Relaxed surfaces of MoTiC2 (P63/mmc)

Miller indices refer to the conventional cell with roughly a = 3.0 Å, c = 21.1 Å. A slab's termination, or an adsorbate's site, needn't be the most stable one. Unless it was free, the lattice is the bulk crystal's, which may come from another functional.

A (10-10) slab (32 C, 16 Mo and 16 Ti atoms), relaxed in r2SCAN:
64
Lattice="2.9994 0 0 0 20.8398 0 0 0 27.6879" pbc="T T F"
Mo 0 3.797 7.59
Mo 0 6.623 7.59
C 1.5 2.518 8.19
C 1.5 7.902 8.19
C 1.5 5.21 8.319
Ti 0 1.283 9.149
Ti 0 9.137 9.149
C 1.5 0.01 9.887
C 1.5 10.41 9.887
Mo 1.5 3.808 10
Mo 1.5 6.612 10
C 0 2.52 10.823
C 0 7.9 10.823
Ti 0 11.636 10.832
Ti 0 19.624 10.832
C 0 5.21 10.871
C 1.5 12.933 11.591
C 1.5 18.326 11.591
Ti 1.5 1.27 11.704
Ti 1.5 9.15 11.704
C 1.5 15.63 11.999
C 0 10.431 12.524
Mo 0 14.222 12.512
Mo 0 17.038 12.512
C 0 20.828 12.524
Mo 0 3.803 12.577
Mo 0 6.617 12.577
C 1.5 2.527 13.444
C 1.5 5.21 13.401
C 1.5 7.893 13.444
Ti 1.5 11.682 13.403
Ti 1.5 19.578 13.403
C 0 12.947 14.243
C 0 18.312 14.243
Ti 0 1.262 14.285
Ti 0 9.158 14.285
C 0 15.63 14.287
Mo 1.5 14.223 15.111
Mo 1.5 17.037 15.111
C 1.5 0.012 15.164
Mo 1.5 3.802 15.176
Mo 1.5 6.618 15.176
C 1.5 10.408 15.164
C 0 5.21 15.689
Ti 0 11.69 15.984
Ti 0 19.57 15.984
C 0 2.514 16.097
C 0 7.906 16.097
C 1.5 15.63 16.817
Ti 1.5 1.216 16.856
Ti 1.5 9.204 16.856
C 1.5 12.94 16.864
C 1.5 18.32 16.864
Mo 0 14.228 17.688
Mo 0 17.032 17.688
C 0 10.429 17.8
C 0 20.83 17.8
Ti 1.5 11.702 18.539
Ti 1.5 19.557 18.539
C 0 15.63 19.369
C 0 12.938 19.498
C 0 18.322 19.498
Mo 1.5 14.217 20.098
Mo 1.5 17.043 20.098

A (10-12) slab (40 C, 20 Mo and 20 Ti atoms), relaxed in r2SCAN:
80
Lattice="2.9994 0 0 0 21.4776 0 0 0 29.3714" pbc="T T F"
C 1.5 7.124 7.509
Mo 1.5 2.987 8.169
C 0 1.606 8.54
Ti 0 8.311 8.505
Mo 1.5 5.828 8.835
Ti 1.5 0.194 9.171
C 0 4.176 9.181
C 1.5 9.422 9.525
C 0 20.25 9.593
C 0 6.806 9.938
Ti 1.5 18.863 10.219
C 0 14.592 10.422
Mo 0 2.446 10.568
Ti 0 10.412 10.689
Mo 1.5 13.298 10.719
C 0 17.399 10.662
Ti 1.5 7.818 11.049
C 1.5 0.999 11.08
Mo 1.5 16.005 11.24
Mo 0 5.146 11.311
Ti 0 21.056 11.652
C 1.5 3.583 11.771
C 1.5 11.507 11.826
C 0 8.876 12.123
C 1.5 19.612 12.142
C 1.5 6.181 12.434
C 1.5 14.084 12.638
Ti 0 18.189 12.718
Mo 1.5 1.809 13.099
Mo 0 12.518 13.075
C 1.5 16.73 13.204
Ti 1.5 9.895 13.267
C 0 0.37 13.627
Ti 0 7.215 13.573
Mo 1.5 4.53 13.794
Mo 0 15.279 13.759
Ti 1.5 20.41 14.163
C 0 2.949 14.276
C 0 10.889 14.435
C 1.5 8.226 14.686
C 0 18.964 14.686
C 0 5.562 14.936
C 0 13.502 15.095
Ti 1.5 17.519 15.209
Mo 0 1.172 15.613
Mo 1.5 11.921 15.577
C 0 16.081 15.744
Ti 0 9.236 15.798
Ti 1.5 6.556 16.104
C 1.5 21.199 16.168
Mo 0 3.933 16.296
Mo 1.5 14.642 16.272
C 1.5 2.368 16.734
Ti 0 19.739 16.654
C 1.5 10.27 16.937
C 0 7.575 17.248
C 1.5 18.317 17.229
C 1.5 4.944 17.546
C 1.5 12.868 17.6
Ti 0 16.873 17.72
Mo 1.5 0.446 18.131
Mo 0 11.305 18.061
Ti 1.5 8.633 18.322
C 1.5 15.452 18.291
Mo 1.5 3.153 18.652
Ti 0 6.039 18.682
C 0 20.53 18.709
Mo 0 14.005 18.804
C 0 1.859 18.949
Ti 1.5 19.065 19.152
C 0 9.645 19.433
C 1.5 7.029 19.846
C 0 17.679 19.778
C 0 12.275 20.19
Ti 1.5 16.257 20.2
Mo 1.5 10.623 20.536
C 0 14.845 20.831
Ti 0 8.14 20.866
Mo 1.5 13.464 21.203
C 1.5 9.327 21.863

A (10-11) slab (32 C, 16 Mo and 16 Ti atoms), relaxed in r2SCAN with the first 29 atoms held:
64
Lattice="2.9994 0 0 1.4997 21.001 0 0 0 27.8605" pbc="T T F"
Mo 1.5 16.576 11.562
Ti 2.999 11.169 11.761
C 1.5 20.358 12.034
Ti 1.5 8.547 12.307
Mo 2.999 3.14 12.505
Ti 2.999 18.994 12.736
C 1.5 12.326 12.778
Mo 2.999 5.915 12.851
C 1.5 14.974 13.108
C 1.5 1.771 13.207
C 2.999 9.697 13.323
C 1.5 17.623 13.438
C 1.5 4.42 13.537
Mo 2.999 13.48 13.794
Ti 2.999 0.401 13.909
C 1.5 7.069 13.868
Mo 2.999 16.255 14.14
Ti 1.5 10.848 14.339
C 2.999 20.037 14.611
Ti 2.999 8.225 14.884
Mo 1.5 2.819 15.083
Ti 1.5 18.672 15.314
Mo 1.5 5.593 15.429
C 2.999 12.004 15.355
C 2.999 14.653 15.685
C 2.999 1.45 15.785
C 1.5 9.376 15.9
C 2.999 17.302 16.016
C 2.999 4.099 16.115
Mo 2.999 3.733 7.565
Mo 2.999 6.549 7.916
C 1.5 2.382 8.009
C 1.5 5.054 8.452
C 1.5 7.755 8.676
Ti 2.999 1.042 8.815
C 2.999 20.675 9.41
Ti 2.999 8.861 9.782
Mo 1.5 3.452 9.952
Ti 1.5 19.359 10.201
Mo 1.5 6.242 10.295
C 2.999 2.073 10.616
C 1.5 10.044 10.699
C 2.999 17.946 10.821
C 2.999 15.132 10.88
C 2.999 4.74 10.984
C 2.999 7.416 11.275
Ti 1.5 0.726 11.353
Mo 1.5 13.879 11.351
Mo 1.5 13.159 16.334
Ti 1.5 0.047 16.43
C 2.999 6.775 16.491
Mo 1.5 15.934 16.717
Ti 2.999 10.524 16.887
C 1.5 19.721 17.232
Ti 1.5 7.969 17.434
Ti 2.999 18.356 17.822
C 1.5 11.656 17.878
C 1.5 14.376 18.326
C 2.999 9.08 18.55
C 1.5 17.016 18.624
Mo 2.999 12.748 18.868
Mo 2.999 15.691 19.169
Ti 1.5 10.286 19.439
C 2.999 11.596 20.317

A (20-23) slab (64 C, 32 Mo and 32 Ti atoms), relaxed in r2SCAN with the first 64 atoms held:
128
Lattice="2.9994 0 0 1.4997 42.4018 0 0 0 28.2969" pbc="T T F"
C 1.5 11.944 11.688
Ti 1.5 31.814 11.88
C 1.5 4.007 11.966
Mo 2.999 37.223 12.01
C 2.999 9.288 12.072
Ti 2.999 18.602 12.052
Mo 1.5 23.754 12.135
Ti 1.5 42.375 12.093
C 1.5 14.568 12.179
Ti 2.999 29.163 12.265
C 1.5 6.631 12.457
Mo 1.5 26.503 12.649
C 1.5 17.192 12.669
C 2.999 40.97 12.711
Mo 2.999 13.035 12.773
C 2.999 22.346 12.752
C 2.999 32.906 12.965
Ti 1.5 10.374 13.157
C 2.999 24.969 13.243
Mo 2.999 15.783 13.287
C 1.5 30.25 13.349
Ti 1.5 39.565 13.329
Mo 1.5 2.315 13.411
Ti 1.5 20.935 13.369
Ti 2.999 7.723 13.542
C 2.999 35.53 13.456
C 2.999 27.593 13.733
Mo 1.5 5.063 13.925
C 2.999 38.154 13.946
C 2.999 0.906 14.029
C 2.999 19.53 13.987
Mo 1.5 33.997 14.05
C 2.999 11.467 14.242
Ti 2.999 31.337 14.433
C 2.999 3.53 14.519
C 1.5 8.81 14.626
Ti 1.5 18.125 14.606
Mo 1.5 36.745 14.564
Ti 2.999 41.897 14.646
C 2.999 14.091 14.732
Mo 2.999 23.277 14.688
Ti 1.5 28.686 14.818
C 2.999 6.154 15.01
C 2.999 16.714 15.223
Mo 2.999 26.026 15.202
Mo 1.5 12.557 15.326
C 1.5 21.868 15.306
C 1.5 40.492 15.264
C 1.5 32.429 15.518
Ti 2.999 9.897 15.71
Mo 1.5 15.306 15.84
C 1.5 24.492 15.796
Ti 2.999 20.458 15.923
C 2.999 29.772 15.902
Ti 2.999 39.087 15.882
Mo 2.999 1.837 15.965
C 1.5 35.053 16.009
Ti 1.5 7.246 16.095
C 1.5 27.116 16.287
Mo 2.999 4.586 16.479
C 1.5 19.053 16.541
C 1.5 37.677 16.499
C 1.5 0.429 16.582
Mo 2.999 33.519 16.603
C 1.499 7.36 7.534
Mo 1.5 3.191 8.424
Ti 2.999 8.609 8.49
C 2.999 28.335 8.789
C 2.999 1.831 8.878
Mo 1.5 6.113 8.904
C 2.999 4.452 9.348
C 1.5 9.764 9.459
Ti 1.5 0.443 9.592
Mo 2.999 24.145 9.702
Ti 1.5 29.581 9.747
C 2.999 7.138 9.961
C 1.5 41.448 10.108
C 1.5 22.789 10.165
Mo 2.999 27.079 10.155
Ti 2.999 10.796 10.641
C 1.5 25.412 10.619
C 2.999 30.735 10.727
Ti 2.999 40.077 10.822
Mo 2.999 2.792 10.851
Ti 2.999 21.399 10.88
Ti 1.5 8.206 11.019
C 1.5 28.105 11.211
C 1.5 35.825 11.244
C 1.5 38.635 11.348
C 1.5 1.373 11.446
Mo 2.999 5.538 11.411
C 1.5 19.992 11.364
Mo 2.999 34.543 11.638
C 1.5 3.292 16.792
C 1.5 10.961 16.808
Ti 1.5 30.866 16.959
Ti 2.999 17.637 17.136
Mo 2.999 36.27 17.118
Ti 1.5 41.375 17.144
C 2.999 8.302 17.227
C 1.5 13.614 17.262
Mo 1.5 22.716 17.256
Ti 2.999 28.288 17.41
Mo 1.5 25.447 17.609
C 1.5 16.25 17.791
Mo 2.999 12.07 17.856
C 2.999 21.347 17.913
C 2.999 40.021 17.86
C 2.999 24.169 18.004
C 2.999 31.928 18.034
Ti 1.5 9.427 18.211
Mo 2.999 14.831 18.37
Ti 1.5 19.907 18.438
Ti 1.5 38.612 18.37
C 1.5 29.322 18.535
C 2.999 34.619 18.629
C 2.999 18.555 19.147
Mo 1.5 32.962 19.087
C 2.999 37.24 19.09
C 2.999 10.46 19.382
Ti 2.999 30.485 19.515
Mo 1.5 35.882 19.552
Ti 1.5 17.159 19.654
C 2.999 13.14 19.769
Mo 1.5 11.616 20.215
C 2.999 15.775 20.378
C 1.5 31.716 20.462
Mo 1.5 14.402 20.737
